Relaxed crystal structures

Ba2Sn (Fm-3m), relaxed in r2SCAN+rVV10:
{"group": "Fm-3m", "cell": {"a": 8.368}, "sites": [["Sn", "4a", 0, 0, 0], ["Ba", "8c", 0.25, 0.25, 0.25]]}

Ba3SnS (Pnma), relaxed in r2SCAN+rVV10:
{"group": "Pnma", "cell": {"a": 8.687, "b": 11.775, "c": 8.087}, "sites": [["Sn", "4c", 0.0736, 0.25, 0.9753], ["S", "4b", 0, 0, 0.5], ["Ba", "4c", 0.4605, 0.25, 0.1084], ["Ba", "8d", 0.3073, 0.0576, 0.6881]]}

SnS (P41212), relaxed in r2SCAN+rVV10:
{"group": "P4_12_12", "cell": {"a": 4.117, "c": 23.814}, "sites": [["Sn", "8b", -0.0054, 0.3269, 0.0641], ["S", "8b", 0.001, 0.253, 0.1724]]}

BaSn7S8 (Cm), relaxed in r2SCAN+rVV10:
{"group": "Cm", "cell": {"a": 8.972, "b": 8.026, "c": 11.475, "beta": 88.68}, "sites": [["Ba", "2a", 0.05, 0, 0.095], ["Sn", "2a", 0.5803, 0, 0.1322], ["Sn", "4b", 0.3191, 0.254, 0.3814], ["S", "2a", 0.0111, 0, 0.3715], ["S", "2a", 0.5087, 0, 0.355], ["S", "4b", 0.2792, 0.2682, 0.1588], ["Sn", "4b", 0.4208, 0.2431, 0.8605], ["Sn", "2a", 0.163, 0, 0.5907], ["Sn", "2a", 0.6781, 0, 0.6109], ["S", "4b", 0.4826, 0.2454, 0.6412], ["S", "2a", 0.2342, 0, 0.8422], ["S", "2a", 0.7316, 0, 0.8372]]}

BaSn5S6 (Pmn21), relaxed in r2SCAN+rVV10:
{"group": "Pmn2_1", "cell": {"a": 12.14, "b": 11.481, "c": 4.44}, "sites": [["Ba", "2a", 0, 0.8509, 0.1], ["Sn", "4b", 0.3321, 0.8733, 0.1828], ["S", "2a", 0, 0.1205, 0.0652], ["S", "4b", 0.3269, 0.0959, 0.0903], ["Sn", "2a", 0, 0.3523, 0.3664], ["Sn", "4b", 0.3301, 0.3802, 0.3823], ["S", "2a", 0, 0.5997, 0.506], ["S", "4b", 0.3311, 0.6006, 0.4983]]}

Ba3SnS (Cmcm), relaxed in r2SCAN+rVV10:
{"group": "Cmcm", "cell": {"a": 4.852, "b": 14.523, "c": 11.465}, "sites": [["Sn", "4c", 0, 0.2527, 0.25], ["S", "4a", 0, 0, 0], ["Ba", "4c", 0, 0.9227, 0.25], ["Ba", "8f", 0, 0.6403, 0.0626]]}
